Relaxed structures: C2 BaTi2O5(10-1) on P4mm BaTiO3(110)

1 cell of BaTi2O5(10-1) on 3 of BaTiO3(110), with [010] along [001]; the film is strained by +3.1% and −2.9% in the plane and −0.4% along its normal. The learned potential PET-MAD placed the film on the substrate, for up to three pairs of terminations. DFT then relaxed up to 6 Å on each side of the interface, with the rest of the substrate held and the rest of the film rigid, and the same atoms of each slab alone.

The interface (36 Ba, 138 O and 51 Ti atoms), relaxed in r2SCAN+rVV10:
225
Lattice="4.0379 0 0 0 16.8694 0 0 0 56" pbc="T T F"
O 1.973 1.396 7.024
O 1.973 7.019 7.024
O 1.973 12.642 7.024
Ba 4.036 5.618 8.046
Ba 4.036 11.241 8.046
Ba 4.036 16.864 8.046
O 3.964 2.929 8.207
O 3.964 8.552 8.207
O 3.964 14.175 8.207
Ti 2.059 2.592 8.288
Ti 2.059 8.215 8.288
Ti 2.059 13.838 8.288
O 1.956 4.353 9.531
O 1.956 9.976 9.531
O 1.956 15.599 9.531
O 1.985 1.456 9.695
O 1.985 7.079 9.695
O 1.985 12.703 9.695
Ba 0.016 2.79 11.044
Ti 2.103 5.542 11.001
O 3.947 5.612 10.999
Ba 0.016 8.413 11.044
Ti 2.103 11.165 11.001
O 3.947 11.236 10.999
Ba 0.016 14.036 11.044
Ti 2.103 16.788 11.001
O 3.947 16.859 10.999
O 1.974 1.406 12.427
O 1.974 4.217 12.427
O 1.974 7.029 12.427
O 1.974 9.841 12.427
O 1.974 12.652 12.427
O 1.974 15.464 12.427
Ba 0.013 0 13.832
Ti 2.087 2.812 13.832
O 3.953 2.812 13.832
Ba 0.013 5.623 13.832
Ti 2.087 8.435 13.832
O 3.953 8.435 13.832
Ba 0.013 11.246 13.832
Ti 2.087 14.058 13.832
O 3.953 14.058 13.832
O 1.974 1.406 15.238
O 1.974 4.217 15.238
O 1.974 7.029 15.238
O 1.974 9.841 15.238
O 1.974 12.652 15.238
O 1.974 15.464 15.238
Ti 2.087 0 16.644
O 3.953 0 16.644
Ba 0.013 2.812 16.644
Ti 2.087 5.623 16.644
O 3.953 5.623 16.644
Ba 0.013 8.435 16.644
Ti 2.087 11.246 16.644
O 3.953 11.246 16.644
Ba 0.013 14.058 16.644
O 1.974 1.406 18.05
O 1.974 4.217 18.05
O 1.974 7.029 18.05
O 1.974 9.841 18.05
O 1.974 12.652 18.05
O 1.974 15.464 18.05
Ba 0.013 0 19.456
Ti 2.087 2.812 19.456
O 3.953 2.812 19.456
Ba 0.013 5.623 19.456
Ti 2.087 8.435 19.456
O 3.953 8.435 19.456
Ba 0.013 11.246 19.456
Ti 2.087 14.058 19.456
O 3.953 14.058 19.456
O 1.971 12.711 20.816
O 1.965 1.436 20.879
O 1.967 4.198 20.905
O 1.974 6.996 20.851
O 1.974 9.829 20.855
O 1.98 15.512 20.864
Ba 0.018 14.038 22.214
Ti 2.106 16.824 22.214
O 3.944 0.045 22.269
Ba 0.01 2.838 22.275
Ti 2.098 5.646 22.288
O 3.932 5.606 22.313
Ba 0.001 8.472 22.274
Ti 2.085 11.215 22.325
O 3.956 11.27 22.261
O 1.963 7.081 23.565
O 1.972 12.705 23.61
O 1.984 1.412 23.735
O 1.976 9.945 23.673
O 1.948 15.564 23.654
O 1.957 4.225 23.858
O 3.946 14.126 24.899
Ti 2.06 2.625 25.032
Ti 2.118 14.118 24.996
Ti 1.984 8.255 25.128
Ba 0.017 11.472 25.132
O 3.947 2.862 25.241
O 4.001 8.573 25.199
Ba 4.03 16.806 25.202
Ba 4.014 5.566 25.252
O 1.991 6.879 26.164
O 1.975 12.748 26.314
O 2.01 15.343 26.515
O 1.958 1.524 26.583
O 1.984 9.461 26.685
Ti 3.975 9.19 27.129
O 4.024 5.106 27.901
O 0.023 16.781 27.913
Ti 2.115 13.618 27.972
Ti 1.832 16.626 28.023
O 4.005 10.607 28.135
O 3.963 13.46 28.148
Ba 3.954 2.551 28.307
O 3.998 7.929 28.365
O 1.951 15.143 29.109
Ti 0.005 6.231 29.167
O 1.988 12.255 29.328
O 2.013 0.89 29.572
O 1.991 6.333 29.609
Ti 4.019 12.218 29.683
O 1.982 3.541 29.812
Ba 1.962 9.232 29.777
Ba 3.951 15.926 30.807
O 4.015 5.284 30.94
O 4.029 10.737 30.936
Ti 2.038 4.888 30.984
O 3.996 13.337 30.999
O 0.03 1.975 31.12
Ti 1.806 2.039 31.12
O 4.007 8.015 31.204
O 1.985 3.658 32.382
O 2.001 6.359 32.547
Ti 0.006 6.766 32.54
O 2.046 9.649 32.465
Ti 3.836 9.602 32.466
O 1.973 15.167 32.469
O 2.023 0.922 32.646
Ba 1.946 12.517 32.675
O 4.006 8.076 33.743
Ti 1.99 16.288 33.764
O 4.017 5.225 33.897
Ba 3.982 2.325 33.996
O 4.032 10.761 33.996
O 4.017 16.298 34.092
Ti 1.995 5.237 34.226
O 4.008 13.45 34.246
O 2.024 3.734 35.349
Ba 1.946 9.007 35.318
O 2 15.164 35.443
O 1.976 6.358 35.52
O 2.049 11.881 35.544
Ti 3.839 11.924 35.526
Ti 0.002 14.76 35.452
O 1.984 1.004 35.587
O 4.006 13.55 36.838
Ti 1.817 2.634 36.903
O 0.029 2.677 36.885
O 3.992 8.199 36.906
O 4.02 16.261 36.983
Ti 2.026 16.668 36.977
Ba 3.965 5.549 37.112
O 0.004 10.824 37.083
O 1.987 1.108 38.179
Ti 4.009 9.32 38.201
O 1.998 15.127 38.333
O 2.013 3.794 38.432
Ba 1.963 12.227 38.433
O 1.998 9.331 38.529
O 1.989 6.483 38.683
Ti 4.013 15.139 38.663
Ba 3.966 2.04 39.755
O 0.005 13.636 39.786
Ti 2.021 7.793 39.889
O 4.019 8.197 39.88
O 0.03 4.914 39.981
Ti 1.82 4.957 39.963
O 4.003 10.906 40.024
O 3.995 16.26 39.957
O 1.973 1.232 41.343
O 1.987 6.583 41.275
Ti 3.836 12.536 41.34
O 2.048 12.579 41.321
O 2.001 9.294 41.42
Ti 0.006 9.7 41.413
O 2.023 3.857 41.519
Ba 1.946 15.451 41.549
Ti 1.99 2.353 42.638
O 4.006 11.01 42.616
O 4.017 8.16 42.77
Ba 3.982 5.259 42.869
O 4.032 13.696 42.869
O 4.017 2.363 42.966
Ti 1.995 8.171 43.099
O 4.008 16.385 43.12
O 2.013 6.634 44.091
Ba 1.948 11.931 44.108
Ti 0.03 0.876 44.34
O 1.996 1.201 44.317
O 1.989 3.871 44.412
O 1.981 9.291 44.424
O 2.055 14.756 44.433
Ti 3.825 14.918 44.388
O 0.008 5.611 45.648
O 4.008 16.422 45.613
Ti 1.839 5.59 45.69
O 4.009 2.291 45.873
Ti 2.059 2.693 45.862
O 3.999 11.08 45.882
Ba 3.967 8.421 46.124
O 0.001 13.768 46.068
O 1.982 4.101 47.008
O 1.998 6.765 47.073
Ti 4.01 12.292 47.06
O 1.99 1.343 47.274
Ba 1.979 15.59 47.297
O 1.996 12.374 47.507
Ti 4.021 1.409 47.852
O 1.991 9.567 48.02
Ba 3.965 5.035 48.325
O 4.009 16.624 48.488
Ti 1.991 11.034 48.782
O 4.01 2.703 48.986
O 4.014 11.383 48.977

The strained slab of C2 BaTi2O5(10-1) alone (15 Ba, 75 O and 30 Ti atoms), relaxed in r2SCAN+rVV10:
120
Lattice="4.0379 0 0 0 16.8694 0 0 0 35.84" pbc="T T F"
O 2.149 9.386 6.725
O 2.049 15.067 7.006
Ti 3.914 9.391 7.144
O 0.126 0.088 7.892
O 4.024 5.139 8.047
Ti 1.846 16.514 8.166
O 4.027 7.971 8.303
O 0.004 13.436 8.273
Ti 1.875 13.77 8.261
O 4.023 10.619 8.355
Ba 4.001 2.661 8.587
Ti 4.031 6.339 9.21
O 2 12.249 9.53
O 1.868 15.162 9.456
O 2.075 0.957 9.625
O 2 6.38 9.721
Ba 1.952 9.257 9.826
Ti 3.968 12.213 9.845
O 2 3.571 9.927
O 4.014 5.319 11.041
Ti 2.061 4.979 11.07
O 0.002 10.759 11.1
O 3.982 13.379 11.138
Ba 3.94 15.983 11.063
O 0.057 2.001 11.236
Ti 1.846 2.096 11.259
O 4.01 8.018 11.318
O 2.003 3.668 12.472
O 2.049 9.647 12.593
Ti 3.837 9.607 12.586
O 1.973 15.172 12.589
O 2.001 6.365 12.667
Ti 0.007 6.771 12.66
O 2.023 0.928 12.766
Ba 1.946 12.522 12.795
O 4.007 8.081 13.863
Ti 1.99 16.293 13.884
O 4.017 5.231 14.016
Ba 3.982 2.33 14.116
O 4.032 10.767 14.116
O 4.017 16.303 14.212
Ti 1.995 5.242 14.346
O 4.008 13.456 14.366
Ba 1.947 9.013 15.438
O 2.024 3.74 15.469
O 1.976 6.363 15.64
Ti 3.84 11.929 15.646
Ti 0.002 14.765 15.572
O 2 15.169 15.563
O 1.985 1.01 15.707
O 2.05 11.886 15.664
Ti 1.818 2.64 17.023
O 0.029 2.682 17.005
O 3.992 8.204 17.026
O 4.006 13.556 16.958
O 4.02 16.267 17.103
Ti 2.026 16.673 17.096
Ba 3.965 5.554 17.232
O 0.004 10.83 17.203
O 1.988 1.114 18.299
Ti 4.009 9.325 18.321
O 1.998 15.133 18.453
O 2.013 3.799 18.552
O 1.998 9.336 18.649
Ba 1.964 12.232 18.553
O 1.989 6.488 18.803
Ti 4.014 15.144 18.783
Ba 3.966 2.045 19.874
O 0.005 13.642 19.906
Ti 2.021 7.798 20.009
O 4.019 8.202 20
O 0.031 4.919 20.101
Ti 1.821 4.962 20.083
O 4.004 10.912 20.144
O 3.995 16.265 20.077
O 1.988 6.588 21.395
O 2.048 12.584 21.441
O 1.973 1.237 21.463
O 2.001 9.299 21.54
Ti 0.007 9.706 21.533
Ti 3.837 12.542 21.459
O 2.023 3.862 21.639
Ba 1.946 15.456 21.668
O 4.007 11.016 22.736
Ti 1.99 2.358 22.757
O 4.017 8.165 22.89
Ba 3.982 5.265 22.989
O 4.032 13.701 22.989
O 4.017 2.369 23.086
Ti 1.995 8.177 23.219
O 4.008 16.39 23.239
O 2.013 6.639 24.211
Ba 1.949 11.937 24.227
O 1.996 1.207 24.437
Ti 0.03 0.881 24.459
O 1.99 3.876 24.532
O 1.981 9.296 24.544
Ti 3.826 14.924 24.508
O 2.056 14.762 24.553
O 4.008 16.427 25.733
O 0.009 5.616 25.768
Ti 1.839 5.596 25.81
O 4.01 2.296 25.993
Ti 2.059 2.698 25.981
O 3.999 11.085 26.002
Ba 3.968 8.427 26.244
O 0.002 13.773 26.187
O 1.982 4.107 27.128
O 1.999 6.771 27.192
Ti 4.01 12.297 27.18
O 1.99 1.348 27.393
Ba 1.979 15.595 27.417
O 1.997 12.379 27.627
Ti 4.021 1.414 27.972
O 1.991 9.572 28.14
Ba 3.966 5.04 28.445
O 4.01 16.63 28.608
Ti 1.992 11.039 28.902
O 4.01 2.708 29.106
O 4.014 11.388 29.097

The interface (36 Ba, 138 O and 51 Ti atoms), relaxed in r2SCAN+rVV10:
225
Lattice="4.0379 0 0 0 16.8694 0 0 0 56" pbc="T T F"
O 1.973 1.396 6.58
O 1.973 7.019 6.58
O 1.973 12.642 6.58
Ba 4.036 5.618 7.601
Ba 4.036 11.241 7.601
Ba 4.036 16.864 7.601
Ti 2.059 2.592 7.844
O 3.964 2.929 7.763
Ti 2.059 8.215 7.844
O 3.964 8.552 7.763
Ti 2.059 13.838 7.844
O 3.964 14.175 7.763
O 1.956 4.353 9.087
O 1.956 9.976 9.087
O 1.956 15.599 9.087
O 1.985 1.456 9.251
O 1.985 7.079 9.251
O 1.985 12.703 9.251
Ba 0.016 2.79 10.6
Ti 2.103 5.542 10.557
O 3.947 5.612 10.555
Ba 0.016 8.413 10.6
Ti 2.103 11.165 10.557
O 3.947 11.236 10.555
Ba 0.016 14.036 10.6
Ti 2.103 16.788 10.557
O 3.947 16.859 10.555
O 1.974 1.406 11.982
O 1.974 4.217 11.982
O 1.974 7.029 11.982
O 1.974 9.841 11.982
O 1.974 12.652 11.982
O 1.974 15.464 11.982
Ba 0.013 0 13.388
Ti 2.087 2.812 13.388
O 3.953 2.812 13.388
Ba 0.013 5.623 13.388
Ti 2.087 8.435 13.388
O 3.953 8.435 13.388
Ba 0.013 11.246 13.388
Ti 2.087 14.058 13.388
O 3.953 14.058 13.388
O 1.974 1.406 14.794
O 1.974 4.217 14.794
O 1.974 7.029 14.794
O 1.974 9.841 14.794
O 1.974 12.652 14.794
O 1.974 15.464 14.794
Ti 2.087 0 16.2
O 3.953 0 16.2
Ba 0.013 2.812 16.2
Ti 2.087 5.623 16.2
O 3.953 5.623 16.2
Ba 0.013 8.435 16.2
Ti 2.087 11.246 16.2
O 3.953 11.246 16.2
Ba 0.013 14.058 16.2
O 1.974 1.406 17.606
O 1.974 4.217 17.606
O 1.974 7.029 17.606
O 1.974 9.841 17.606
O 1.974 12.652 17.606
O 1.974 15.464 17.606
Ba 0.013 0 19.011
Ti 2.087 2.812 19.011
O 3.953 2.812 19.011
Ba 0.013 5.623 19.011
Ti 2.087 8.435 19.011
O 3.953 8.435 19.011
Ba 0.013 11.246 19.011
Ti 2.087 14.058 19.011
O 3.953 14.058 19.011
O 1.968 1.47 20.377
O 1.982 4.271 20.424
O 1.966 7.068 20.434
O 1.972 12.641 20.402
O 1.974 15.47 20.425
O 1.969 9.83 20.462
O 3.949 0.043 21.811
Ba 0.017 2.807 21.785
Ti 2.105 5.578 21.786
O 3.946 5.675 21.832
Ba 0.015 8.459 21.841
Ti 2.11 11.216 21.849
O 3.931 11.23 21.844
Ba 0.006 14.089 21.784
Ti 2.085 0.005 21.861
O 1.973 12.703 23.124
O 1.962 1.482 23.155
O 1.955 4.329 23.223
O 1.989 7.073 23.289
O 1.961 15.676 23.289
O 1.949 9.903 23.381
O 3.938 2.857 24.467
Ti 2.037 13.941 24.49
O 3.975 14.264 24.498
Ti 2.129 2.827 24.558
Ti 2.073 8.298 24.582
Ba 0.002 0.097 24.695
Ba 4.025 5.56 24.767
O 3.935 8.556 24.785
Ba 4.027 11.4 24.9
O 1.972 12.865 25.809
O 1.982 1.445 25.886
O 1.949 4.06 26.087
O 1.955 7.177 26.113
O 3.972 10.905 27.355
Ti 1.814 2.497 27.473
O 0.011 5.638 27.455
Ti 1.831 5.53 27.593
O 4.004 2.227 27.659
Ba 3.942 8.371 27.822
O 3.966 13.802 27.906
O 1.957 3.996 28.645
Ti 3.98 12.175 28.559
O 1.95 1.106 28.872
O 1.986 6.658 29.08
O 1.947 12.16 29.102
Ba 1.933 14.889 29.118
Ti 3.935 1.213 29.338
O 1.958 9.34 29.298
O 3.99 16.506 30.303
Ba 3.923 4.925 30.351
Ti 2.033 10.76 30.41
O 3.964 11.137 30.44
O 3.937 2.325 30.62
O 4.036 7.783 30.615
Ti 1.775 7.916 30.651
O 3.97 13.839 30.717
O 1.94 9.466 31.854
Ti 3.792 15.39 31.945
O 2.013 15.492 31.92
O 1.933 4.081 31.972
O 1.956 12.162 32.022
Ti 4.017 12.546 32.017
Ba 1.899 1.459 32.223
O 1.985 6.74 32.156
Ti 1.947 5.23 33.248
O 3.963 13.887 33.226
O 3.974 11.037 33.38
Ba 3.939 8.136 33.48
O 3.989 16.573 33.479
O 3.974 5.24 33.576
O 3.965 2.392 33.73
Ti 1.952 11.048 33.709
O 1.98 9.546 34.833
Ba 1.903 14.819 34.801
Ti 3.997 3.702 34.935
O 1.957 4.106 34.926
O 2.006 0.823 35.028
Ti 3.796 0.866 35.01
O 1.933 12.169 35.004
O 1.942 6.816 35.071
O 3.963 2.492 36.322
Ti 1.774 8.446 36.386
O 4.024 8.488 36.368
O 3.949 14.011 36.389
O 3.977 5.203 36.467
Ti 1.982 5.61 36.46
Ba 3.921 11.361 36.595
O 3.999 16.636 36.566
O 1.944 6.92 37.663
Ti 3.966 15.132 37.684
O 1.955 4.069 37.817
Ba 1.92 1.169 37.916
O 1.97 9.606 37.916
O 1.955 15.142 38.013
Ti 3.97 4.081 38.146
O 1.946 12.294 38.166
Ba 3.922 7.851 39.238
O 3.999 2.578 39.269
O 3.952 5.202 39.44
Ti 1.777 10.768 39.446
Ti 1.978 13.604 39.372
O 3.976 14.008 39.363
O 4.025 10.725 39.464
O 3.96 16.718 39.508
O 2.005 1.521 40.805
Ti 3.793 1.478 40.823
O 1.93 7.043 40.826
O 1.944 12.394 40.758
O 1.958 15.105 40.903
Ti 4.001 15.512 40.897
Ba 1.903 4.393 41.032
O 1.98 9.668 41.003
Ti 1.947 8.164 42.121
O 3.963 16.822 42.099
O 3.974 13.971 42.253
O 3.989 2.638 42.352
O 3.974 8.175 42.449
Ba 3.939 11.071 42.353
O 3.965 5.327 42.603
Ti 1.952 13.983 42.583
Ba 1.891 0.919 43.626
O 2.004 12.503 43.721
Ti 4.026 6.643 43.82
O 1.96 7.049 43.813
O 1.923 15.149 43.833
O 2.009 3.73 43.898
Ti 3.784 3.816 43.902
O 1.95 9.76 43.979
O 3.969 5.366 45.114
Ti 1.797 11.26 45.193
O 0.017 11.411 45.239
O 3.927 16.859 45.249
O 3.961 8.079 45.401
Ti 2.071 8.388 45.426
Ba 3.889 14.228 45.372
O 3.999 2.684 45.487
Ti 3.934 1.135 46.508
O 1.965 9.84 46.536
O 1.95 7.052 46.746
Ba 1.934 4.302 46.775
O 2.038 12.485 46.85
O 1.96 1.271 46.951
O 1.833 15.174 46.99
Ti 3.985 7.028 47.344
Ba 3.962 10.646 47.927
O 3.969 5.377 47.963
O 3.984 0.093 48.188
Ti 1.779 13.759 48.242
Ti 1.887 16.523 48.217
O 3.979 8.258 48.529
O 0.079 13.348 48.563
O 2.003 15.257 49.448

The strained slab of C2 BaTi2O5(10-1) alone (15 Ba, 75 O and 30 Ti atoms), relaxed in r2SCAN+rVV10:
120
Lattice="4.0379 0 0 0 16.8694 0 0 0 38.4" pbc="T T F"
O 2.014 3.959 7.668
O 0.084 5.861 8.553
O 3.975 10.962 8.607
O 3.988 2.245 8.922
Ti 1.883 2.693 8.9
Ti 1.787 5.454 8.859
Ba 3.967 8.547 9.186
O 3.966 13.835 9.152
Ti 3.984 12.19 9.792
O 1.82 4.045 10.124
O 1.963 1.083 10.156
O 2.039 6.728 10.26
Ba 1.936 14.924 10.332
O 1.95 12.172 10.379
Ti 3.934 1.206 10.602
O 1.969 9.373 10.575
O 4 16.524 11.616
Ba 3.891 4.989 11.748
Ti 2.061 10.825 11.688
O 3.964 11.14 11.717
O 3.927 2.352 11.862
O 0.018 7.808 11.876
Ti 1.803 7.955 11.923
O 3.973 13.847 12.001
O 1.952 9.456 13.128
Ti 3.79 15.4 13.217
O 2.014 15.491 13.21
O 1.923 4.069 13.278
O 1.961 12.161 13.3
Ti 4.021 12.568 13.298
O 2 6.715 13.394
Ba 1.892 1.442 13.483
Ti 1.948 5.234 14.534
O 3.964 13.892 14.512
O 3.975 11.041 14.666
Ba 3.94 8.141 14.766
O 3.99 16.578 14.765
O 3.975 5.245 14.862
O 3.966 2.397 15.016
Ti 1.953 11.053 14.995
O 1.982 9.55 16.119
Ba 1.905 14.823 16.087
Ti 3.998 3.707 16.221
O 1.958 4.111 16.212
O 2.008 0.828 16.314
Ti 3.797 0.871 16.296
O 1.934 12.174 16.29
O 1.943 6.82 16.357
O 3.964 2.497 17.608
Ti 1.984 5.614 17.746
Ti 1.776 8.45 17.672
O 4.025 8.493 17.654
O 3.95 14.015 17.675
O 3.978 5.208 17.753
Ba 3.923 11.365 17.881
O 4 16.64 17.852
O 1.946 6.925 18.949
Ti 3.967 15.136 18.97
O 1.956 4.074 19.102
Ba 1.921 1.174 19.202
O 1.971 9.61 19.202
O 1.956 15.147 19.299
Ti 3.972 4.085 19.432
O 1.947 12.299 19.452
Ba 3.924 7.856 20.524
O 4.001 2.583 20.555
O 3.977 14.013 20.649
O 3.953 5.207 20.726
Ti 1.778 10.773 20.732
Ti 1.979 13.609 20.658
O 4.027 10.73 20.75
O 3.962 16.722 20.794
O 1.945 12.399 22.044
O 2.006 1.525 22.091
Ti 3.795 1.483 22.109
O 1.931 7.048 22.112
O 1.959 15.11 22.189
Ti 4.003 15.516 22.183
Ba 1.904 4.398 22.318
O 1.981 9.673 22.289
Ti 1.948 8.169 23.407
O 3.964 16.827 23.385
O 3.975 13.976 23.539
O 3.99 2.643 23.638
Ba 3.94 11.076 23.639
O 3.975 8.18 23.735
O 3.966 5.332 23.889
Ti 1.953 13.988 23.869
Ba 1.892 0.924 24.911
O 2.005 12.507 25.006
Ti 4.027 6.647 25.106
O 1.961 7.053 25.099
O 1.924 15.154 25.119
O 2.01 3.735 25.184
Ti 3.786 3.821 25.188
O 1.952 9.764 25.265
O 3.97 5.371 26.399
Ti 1.798 11.265 26.479
O 0.018 11.416 26.524
O 3.928 16.864 26.535
O 3.962 8.084 26.687
Ti 2.072 8.393 26.712
Ba 3.891 14.233 26.657
O 4 2.689 26.773
Ti 3.935 1.14 27.794
O 1.966 9.845 27.822
O 1.951 7.057 28.032
Ba 1.935 4.306 28.061
O 2.039 12.49 28.136
O 1.962 1.276 28.237
O 1.835 15.179 28.276
Ti 3.987 7.032 28.63
O 3.97 5.381 29.249
Ba 3.964 10.65 29.213
O 3.986 0.098 29.474
Ti 1.78 13.763 29.528
Ti 1.888 16.528 29.503
O 3.98 8.262 29.815
O 0.08 13.352 29.849
O 2.004 15.261 30.733

The interface (36 Ba, 138 O and 51 Ti atoms), relaxed in r2SCAN+rVV10:
225
Lattice="4.0379 0 0 0 16.8694 0 0 0 57.6" pbc="T T F"
O 1.973 1.396 7.186
O 1.973 7.019 7.186
O 1.973 12.642 7.186
Ba 4.036 5.618 8.207
Ba 4.036 11.241 8.207
Ba 4.036 16.864 8.207
O 3.964 2.929 8.369
O 3.964 8.552 8.369
O 3.964 14.175 8.369
Ti 2.059 2.592 8.45
Ti 2.059 8.215 8.45
Ti 2.059 13.838 8.45
O 1.956 4.353 9.693
O 1.956 9.976 9.693
O 1.956 15.599 9.693
O 1.985 1.456 9.857
O 1.985 7.079 9.857
O 1.985 12.703 9.857
Ba 0.016 2.79 11.206
Ti 2.103 5.542 11.163
O 3.947 5.612 11.161
Ba 0.016 8.413 11.206
Ti 2.103 11.165 11.163
O 3.947 11.236 11.161
Ba 0.016 14.036 11.206
Ti 2.103 16.788 11.163
O 3.947 16.859 11.161
O 1.974 1.406 12.588
O 1.974 4.217 12.588
O 1.974 7.029 12.588
O 1.974 9.841 12.588
O 1.974 12.652 12.588
O 1.974 15.464 12.588
Ba 0.013 0 13.994
Ti 2.087 2.812 13.994
O 3.953 2.812 13.994
Ba 0.013 5.623 13.994
Ti 2.087 8.435 13.994
O 3.953 8.435 13.994
Ba 0.013 11.246 13.994
Ti 2.087 14.058 13.994
O 3.953 14.058 13.994
O 1.974 1.406 15.4
O 1.974 4.217 15.4
O 1.974 7.029 15.4
O 1.974 9.841 15.4
O 1.974 12.652 15.4
O 1.974 15.464 15.4
Ti 2.087 0 16.806
O 3.953 0 16.806
Ba 0.013 2.812 16.806
Ti 2.087 5.623 16.806
O 3.953 5.623 16.806
Ba 0.013 8.435 16.806
Ti 2.087 11.246 16.806
O 3.953 11.246 16.806
Ba 0.013 14.058 16.806
O 1.974 1.406 18.212
O 1.974 4.217 18.212
O 1.974 7.029 18.212
O 1.974 9.841 18.212
O 1.974 12.652 18.212
O 1.974 15.464 18.212
Ba 0.013 0 19.618
Ti 2.087 2.812 19.618
O 3.953 2.812 19.618
Ba 0.013 5.623 19.618
Ti 2.087 8.435 19.618
O 3.953 8.435 19.618
Ba 0.013 11.246 19.618
Ti 2.087 14.058 19.618
O 3.953 14.058 19.618
O 1.969 1.466 20.992
O 1.97 7.008 21.034
O 1.967 12.723 20.983
O 1.979 4.243 21.067
O 1.968 9.8 21.053
O 1.979 15.51 21.055
O 3.95 0.055 22.429
Ba 0.016 2.821 22.362
Ti 2.099 5.633 22.389
O 3.928 11.238 22.417
Ba 0.009 14.006 22.382
Ti 2.103 16.809 22.417
O 3.944 5.639 22.466
Ba 0.014 8.495 22.455
Ti 2.103 11.164 22.574
O 1.995 1.538 23.735
O 1.974 7.071 23.806
O 1.974 12.697 23.769
O 1.955 15.706 23.924
O 1.946 4.348 23.959
O 1.946 9.942 23.952
Ti 2.092 2.723 25.046
Ti 2.055 13.976 25.06
O 3.965 14.268 25.084
O 3.94 2.954 25.214
Ti 2.091 8.266 25.208
O 3.928 8.474 25.224
Ba 0.002 5.658 25.256
Ba 4.017 0.037 25.407
Ba 4.019 11.47 26.142
O 1.951 1.455 26.409
O 1.946 7.046 26.521
O 1.965 13.126 26.558
O 3.982 9.761 28.04
O 3.978 0.695 28.206
Ti 1.956 1.222 28.308
O 3.984 12.428 28.561
Ba 3.942 7.221 28.686
O 1.95 2.683 29.123
Ti 3.99 10.869 29.407
O 1.962 16.626 29.585
O 1.966 10.9 29.847
Ba 1.953 13.6 29.777
O 1.979 5.443 29.932
O 1.952 8.118 30.035
Ti 3.974 16.726 30.02
Ba 3.946 3.713 30.884
O 4.008 15.192 30.98
O 3.966 1.058 31.221
Ti 2.007 9.453 31.242
O 3.986 9.851 31.207
Ti 1.822 6.559 31.33
O 4.024 6.585 31.375
O 3.979 12.57 31.402
O 1.957 2.884 32.624
O 2.033 14.26 32.616
O 1.972 8.299 32.655
O 1.967 10.966 32.746
Ti 4.037 11.298 32.74
Ti 3.803 14.135 32.663
Ba 1.924 0.27 32.932
O 1.984 5.537 32.938
O 3.982 12.653 33.931
Ti 1.965 3.996 33.952
O 3.992 9.803 34.084
Ba 3.957 6.902 34.184
O 4.007 15.339 34.184
O 3.992 4.006 34.28
O 3.983 1.158 34.434
Ti 1.97 9.814 34.414
O 1.999 8.312 35.537
Ba 1.922 13.585 35.506
Ti 4.015 2.468 35.64
O 1.975 2.872 35.631
O 1.951 10.935 35.708
O 2.025 16.459 35.732
Ti 3.814 16.501 35.714
O 1.96 5.582 35.775
O 3.981 1.258 37.026
Ti 1.793 7.212 37.091
O 0.004 7.254 37.072
O 3.967 12.777 37.094
O 3.995 3.97 37.171
Ti 2.001 4.376 37.164
Ba 3.94 10.127 37.3
O 4.017 15.402 37.271
O 1.962 5.686 38.367
Ti 3.984 13.898 38.389
O 1.973 2.835 38.521
O 1.988 8.372 38.62
Ba 1.938 16.804 38.621
O 1.973 13.908 38.717
Ti 3.989 2.847 38.851
O 1.964 11.06 38.871
Ba 3.941 6.617 39.943
O 4.018 1.344 39.974
O 3.97 3.968 40.145
Ti 1.996 12.37 40.077
O 3.994 12.774 40.068
O 0.006 9.491 40.169
Ti 1.795 9.534 40.151
O 3.979 15.484 40.212
Ti 3.812 0.244 41.527
O 2.023 0.287 41.509
O 1.948 5.809 41.531
O 1.962 11.16 41.463
O 1.976 13.871 41.608
Ti 4.02 14.278 41.601
Ba 1.921 3.159 41.736
O 1.998 8.434 41.707
Ti 1.965 6.93 42.825
O 3.982 15.588 42.804
O 3.992 12.737 42.958
O 4.007 1.404 43.057
Ba 3.957 9.837 43.057
O 3.992 6.941 43.154
O 3.983 4.093 43.307
Ti 1.97 12.749 43.287
O 1.999 11.246 44.41
Ba 1.922 16.519 44.379
Ti 4.015 5.403 44.513
O 1.975 5.807 44.504
O 2.025 2.524 44.605
Ti 3.814 2.567 44.587
O 1.96 8.516 44.649
O 1.951 13.87 44.582
O 3.983 4.161 45.85
Ti 1.803 10.087 45.906
O 0.015 10.173 45.928
O 3.959 15.668 46.027
O 4.017 1.415 46.07
O 3.982 6.872 46.117
Ti 2.042 7.205 46.071
Ba 3.926 13.072 46.115
O 1.961 8.602 47.218
Ba 1.929 2.919 47.34
Ti 3.999 16.825 47.325
O 1.969 5.813 47.443
O 2.02 11.209 47.54
O 1.951 16.799 47.636
O 1.899 13.885 47.716
Ti 4.007 5.853 47.958
Ba 3.955 9.505 48.562
O 3.985 1.561 48.812
O 4.003 4.22 48.856
Ti 2.062 15.267 48.906
O 3.945 15.59 48.884
Ti 1.782 12.532 49.004
O 3.997 7.048 49.129
O 0.062 12.084 49.274
Ti 3.893 2.799 50.013
O 1.986 13.966 50.172
O 2.12 2.802 50.435
